Relaxed structures: amorphous Co37Fe33B20Ni10

A learned potential made each cell by melting and quenching, and DFT then relaxed it at 0 K.

A cell of the glass, with its volume free (B20Co36Fe32Ni10), relaxed in r2SCAN:
98
Lattice="9.971 0 0 0 9.971 0 0 0 9.971" pbc="T T T"
Co 9.283 4.246 0.038
Co 2.664 5.392 0.048
Co 0.421 8.748 0.039
B 7.122 7.166 0.105
Fe 8.681 0.446 0.472
Co 6.533 9.464 0.835
Fe 7.716 2.742 1.013
Fe 0.563 6.214 0.962
Ni 1.994 0.523 1.084
Co 4.762 6.051 1.183
Co 2.371 7.865 1.193
Co 4.205 9.38 1.195
Co 0.093 2.105 1.347
Ni 8.589 8.007 1.345
Co 5.453 1.728 1.437
Fe 3.637 3.59 1.36
Co 8.097 5.685 1.67
B 1.994 2.453 1.9
B 7.173 0.92 1.966
Fe 6.218 4.209 2.083
Fe 6.328 7.602 2.143
Co 0.167 9.654 2.273
Co 0.619 4.081 2.513
Fe 2.468 5.779 2.49
B 8.719 1.301 2.637
Fe 3.542 1.308 2.79
B 4.382 4.743 2.922
B 9.749 5.847 2.948
B 4.831 2.9 3.022
Ni 0.715 7.542 3.131
Fe 5.529 9.869 3.129
Fe 4.173 7.579 3.226
Fe 2.401 9.332 3.314
B 9.224 2.765 3.365
Fe 7.941 9.456 3.358
Co 1.002 1.565 3.509
Fe 6.855 2.173 3.608
Ni 8.29 7.119 3.61
Fe 2.739 3.417 3.723
Co 6.054 5.955 3.75
Fe 8.27 4.546 3.84
Fe 1.235 5.389 4.569
Co 3.655 5.52 4.589
Co 5.442 3.871 4.684
Ni 0.481 9.417 4.838
Fe 8.653 1.299 4.892
Fe 6.26 8.057 4.871
B 6.557 0.262 4.972
Fe 4.739 1.694 4.959
Co 2.351 7.649 5
Co 4.264 9.323 5.195
Ni 0.157 3.283 5.255
Co 2.45 1.308 5.356
B 4.329 7.208 5.384
Fe 9.843 7.208 5.483
B 9.291 5.083 5.665
Co 7.684 6.333 5.731
Co 7.389 3.903 5.993
Co 8.215 9.091 5.99
Fe 2.843 3.78 6.118
Ni 5.424 5.664 6.241
Co 6.704 1.621 6.456
Co 0.41 1.072 6.552
B 8.688 2.458 6.627
Co 3.054 6.07 6.783
B 1.455 7.403 6.778
Co 2.225 9.396 6.801
Co 0.848 5.385 6.958
Co 6.213 9.344 7.116
Ni 4.268 0.728 7.241
B 8.499 7.437 7.25
Fe 5.044 3.131 7.321
Fe 4.285 7.965 7.326
Co 0.063 8.727 7.586
Co 2.438 2.164 7.741
Fe 8.563 5.175 7.682
Fe 0.241 3.207 7.841
B 6.46 4.714 7.774
Co 8.506 0.857 7.929
Co 6.724 6.824 7.943
B 2.23 4.442 8.151
Co 7.577 3.037 8.401
Fe 4.588 5.579 8.564
Co 1.691 7.163 8.719
Co 6.102 1.005 8.922
Fe 7.827 8.801 8.852
Fe 0.851 0.86 8.96
B 3.503 3.642 9.026
B 0.756 5.206 8.977
Fe 2.92 9.269 9.069
Co 9.085 6.79 9.185
B 9.249 2.261 9.466
Ni 5.327 8.001 9.484
B 3.555 7.196 9.613
Fe 3.79 1.582 9.653
Fe 5.523 3.423 9.679
Ni 6.986 5.182 9.716
Fe 1.575 3.218 9.919

A cell of the glass, with its volume free (B20Co38Fe34Ni10), relaxed in r2SCAN:
102
Lattice="10.1096 0 0 0 10.1096 0 0 0 10.1096" pbc="T T T"
B 3.751 1.673 0.508
Co 1.207 8.394 0.513
Co 3.874 8.004 0.598
Co 2.214 6.195 0.72
Co 5.193 0.175 0.845
B 0.929 0.378 0.812
Co 7.505 1.462 0.773
Fe 6.219 6.977 0.808
Co 8.822 7.704 0.753
Co 6.162 4.594 0.928
Co 2.786 10.084 1.184
Fe 9.809 1.957 1.327
Fe 3.305 4.025 1.301
Co 5.354 2.541 1.538
Fe 7.257 9.178 1.527
Fe 0.6 4.206 1.568
Co 8.171 5.691 1.816
Ni 0.345 6.725 2.076
Ni 8.015 3.293 2.236
B 6.292 0.79 2.331
Fe 2.301 2.145 2.299
Fe 9.838 9.263 2.262
Fe 4.245 6.046 2.417
B 2.115 5.823 2.635
Co 2.415 7.927 2.633
Fe 4.756 8.728 2.609
Co 4.177 0.887 3.073
Ni 8.289 1.044 3.073
Co 6.37 4.612 3.33
Ni 6.445 7.047 3.289
Fe 1.534 0.216 3.364
Co 4.242 3.589 3.457
Co 1.976 4.149 3.622
Fe 8.812 7.137 3.685
Co 6.122 2.104 3.795
Fe 0.22 2.354 3.789
Fe 9.404 4.68 3.763
B 0.832 5.996 3.833
B 3.961 7.471 4.002
Fe 6.568 9.774 4.018
Fe 0.8 8.16 4.413
Fe 8.826 9.371 4.628
Fe 7.914 3.117 4.702
Fe 2.558 6.349 4.847
Co 2.986 9.218 4.843
Ni 2.755 2.026 4.861
B 9.026 1.209 4.995
Fe 4.959 5.788 4.958
B 7.294 7.764 4.979
Ni 5.299 8.298 5.099
B 3.255 4.325 5.277
Co 7.59 5.652 5.297
Ni 4.786 0.708 5.359
Fe 5.28 3.371 5.603
Co 0.784 0.409 5.737
Fe 1.135 3.738 5.701
Co 0.08 5.998 5.696
Fe 7.155 1.035 5.956
B 9.073 4.366 5.999
B 7.204 9.083 6.108
Fe 8.909 7.787 6.431
Co 9.357 2.367 6.479
B 6.12 5.082 6.631
Co 3.648 7.713 6.701
Co 1.339 8.242 6.696
Fe 6.355 7.114 6.831
Co 2.981 0.368 6.905
Co 2.088 5.532 6.974
Fe 3.264 3.18 7.062
Co 7.471 3.725 7.053
Co 5.527 9.39 7.24
Fe 9.011 0.012 7.35
Ni 4.329 5.423 7.458
Fe 5.21 1.663 7.561
B 7.695 1.849 7.702
Fe 1.221 2.098 7.684
B 5.471 3.771 7.716
B 0.449 6.479 7.665
Co 0.041 4.295 7.789
Co 8.493 5.932 7.815
B 3.185 1.652 8.568
Ni 9.877 8.063 8.639
Fe 2.306 7.248 8.72
Co 4.932 7.482 8.651
Co 1.351 10.04 8.697
Fe 6.391 5.399 8.79
Co 6.863 0.39 8.888
Ni 7.419 8.044 8.852
Co 9.177 1.996 9.003
Fe 3.951 9.761 8.965
Fe 2.157 4.514 9.11
Co 6.709 2.905 9.186
Co 4.261 3.294 9.324
B 0.331 3.488 9.645
B 5.308 1.613 9.685
Fe 0.059 5.902 9.797
B 7.978 6.181 9.841
B 5.845 8.817 9.847
Co 4.25 5.693 9.925
Fe 9.169 9.918 9.987
Co 1.801 2.103 10.074
Co 8.509 4.144 10.066

A cell of the glass, with its volume free (B20Co36Fe32Ni10), relaxed in r2SCAN:
98
Lattice="9.9702 0 0 0 9.9702 0 0 0 9.9702" pbc="T T T"
Fe 4.128 0.126 0.036
Fe 4.887 2.415 0.035
Fe 9.955 0.563 0.063
B 8.438 3.975 0.201
B 1.705 6.56 0.486
Co 8.44 7.487 0.483
Fe 6.375 4.295 0.551
Co 0.25 3.112 0.809
B 6.847 6.383 0.981
B 4.16 8.285 1.09
Fe 2.038 8.636 1.061
B 9.963 8.821 1.072
B 8.348 1.192 1.214
Ni 6.072 8.333 1.193
Fe 6.201 0.941 1.374
B 2.291 3.153 1.438
Fe 1.921 1.071 1.538
Ni 4.011 4.166 1.636
Co 3.349 6.612 1.666
Fe 8.516 5.315 1.763
Co 7.757 2.899 2.008
Co 0.206 7.08 1.961
Co 8.346 9.308 2.037
B 5.688 3.153 2.078
Fe 1.365 5.027 2.051
Fe 4.017 1.782 2.523
Fe 5.732 5.561 2.53
Co 3.468 9.383 2.706
Co 9.801 1.465 2.773
B 7.744 1.015 3.006
Co 0.726 9.338 2.959
Fe 7.473 7.24 3.104
Co 9.693 3.776 3.265
Co 1.986 2.929 3.434
Co 6.223 9.49 3.421
Ni 1.951 7.388 3.549
Fe 4.736 7.569 3.543
Co 6.121 2.105 3.699
Ni 3.122 5.372 3.654
B 9.38 7.985 3.717
Co 7.568 4.578 3.828
Co 4.744 3.889 4.158
B 1.32 4.655 4.239
Co 9.662 6.036 4.276
Co 1.955 0.703 4.422
Ni 8.464 9.656 4.445
Co 8.379 2.305 4.524
Co 4.451 0.431 4.612
B 3.349 2.183 4.718
Ni 6.202 6.012 4.956
Fe 3.08 8.581 5.201
Ni 0.529 8.458 5.335
Co 8.125 7.476 5.537
Co 6.51 0.915 5.559
Co 4.023 6.419 5.628
Fe 6.537 3.544 5.69
Fe 2.799 3.99 5.713
Fe 1.661 6.118 5.667
Fe 5.861 8.443 5.73
Fe 9.9 1.054 5.825
Fe 0.074 3.691 5.77
Co 4.672 2.228 6.231
B 4.759 4.555 6.393
Fe 8.113 5.179 6.44
B 1.715 9.829 6.407
Ni 2.29 1.789 6.749
Ni 7.739 9.654 6.905
Co 8.011 2.308 6.974
Fe 3.919 9.827 7.062
B 4.22 7.718 7.182
Fe 2.045 7.904 7.248
Co 0.014 6.325 7.321
Fe 6.011 6.302 7.348
Co 0.015 9.351 7.589
Fe 1.397 4.245 7.817
Co 3.642 5.768 7.851
Fe 8.169 7.656 7.912
Co 3.747 3.45 7.969
Co 0.272 1.967 8.079
Fe 6.198 3.862 8.063
Fe 6.054 1.119 8.173
Co 9.077 3.949 8.227
B 8.593 0.822 8.267
B 3.83 1.494 8.288
Ni 5.615 8.61 8.368
B 1.729 6.257 8.64
Co 2.07 0.066 8.686
Co 7.664 5.631 9.068
Fe 3.289 7.796 9.18
Fe 0.518 7.909 9.277
Fe 2.21 2.277 9.445
Co 7.734 2.195 9.541
B 4.49 4.424 9.511
B 6.731 7.426 9.451
Co 7.616 9.568 9.524
Co 0.069 5.485 9.808
Co 2.504 4.734 9.863
Fe 5.036 6.297 9.918

A cell of the glass, with its volume free (B20Co38Fe34Ni10), relaxed in r2SCAN:
102
Lattice="10.1185 0 0 0 10.1185 0 0 0 10.1185" pbc="T T T"
Co 8.366 1.507 0.016
B 2.349 6.475 0.125
Ni 0.494 7.392 0.066
Co 2.211 1.544 0.245
Fe 6.35 0.347 0.34
Co 7.64 6.995 0.261
Co 7.247 4.512 0.393
Co 5.273 7.98 0.443
Fe 4.949 3.935 0.467
Co 9.41 5.325 0.542
Fe 3.958 10.006 0.54
Fe 2.592 4.131 0.843
Co 8.998 9.193 0.76
B 6.746 2.502 0.863
B 7.013 8.76 1.022
Ni 2.827 8.08 1.247
B 3.579 2.294 1.355
B 0.654 4.175 1.389
Co 0.145 0.947 1.645
B 9.334 7.267 1.629
Fe 8.83 3.234 1.686
Fe 3.685 5.953 1.901
Fe 6.032 6.139 1.93
Co 5.248 1.511 2.008
Fe 1.199 6.186 1.985
Fe 0.813 8.864 2.275
Fe 7.723 1.267 2.539
Fe 1.606 2.606 2.483
Fe 6.243 3.778 2.49
Fe 2.853 0.378 2.58
Co 8.25 5.696 2.583
Fe 5.019 8.902 2.604
Co 7.604 8.01 2.725
B 2.314 4.668 3.046
Co 3.858 3.247 3.159
Co 0.036 4.55 3.351
B 4.783 6.89 3.422
Co 2.941 7.797 3.53
B 1.065 0.848 3.621
B 4.56 0.697 3.695
Co 9.895 7.346 3.679
Co 9.685 2.248 3.816
Co 9.292 9.96 3.814
Fe 7.829 3.691 4.088
Fe 6.504 10.018 4.154
Co 3.774 5.399 4.302
Ni 6.406 5.755 4.286
Co 5.819 2.136 4.396
B 5.425 4.11 4.488
Co 2.902 1.507 4.747
Co 1.42 6.021 4.652
Ni 1.516 9.337 4.707
Fe 1.681 3.711 4.915
Ni 5.59 7.857 4.893
Fe 8.147 8.328 5.003
Co 8.793 5.791 5.068
Fe 8.011 1.399 5.317
Fe 4.215 9.766 5.513
Ni 0.755 1.528 5.697
Co 4.111 3.333 5.748
Fe 2.964 7.371 5.807
Ni 9.171 3.431 5.978
Ni 0.234 7.669 6.147
Co 6.681 3.925 6.207
Fe 9.611 9.882 6.335
Ni 4.988 5.746 6.436
B 2.338 2.57 6.625
Fe 7.195 6.78 6.574
Fe 5.899 1.595 6.749
B 4.822 8.052 6.726
Fe 6.686 9.348 6.695
Fe 0.294 5.408 6.782
Fe 2.695 4.964 6.9
B 8.27 5.022 6.967
B 8.539 8.258 7.106
Fe 2.148 9.292 7.085
Co 3.643 1.282 7.173
Co 0.723 3.281 7.51
B 3.781 6.885 7.579
Co 8.787 1.568 7.707
Co 4.858 3.678 7.868
Fe 1.239 1.12 8.128
Co 1.672 7.02 8.054
B 6.901 0.74 8.396
Co 6.676 5.183 8.351
Fe 9.028 6.612 8.397
Co 5.688 7.331 8.389
Co 9.978 8.965 8.431
Co 5.077 9.721 8.377
Ni 8.822 4.023 8.579
Co 2.748 3.208 8.718
B 3.044 0.249 8.802
Co 6.795 2.717 8.854
Fe 7.571 8.942 8.907
Fe 3.878 5.596 9.135
Co 3.37 8.226 9.062
Fe 1.094 5.051 9.2
Fe 4.645 1.817 9.413
B 10.103 0.691 9.684
Co 0.366 2.84 9.968
B 5.785 5.96 10.025
Co 1.502 9.508 9.988
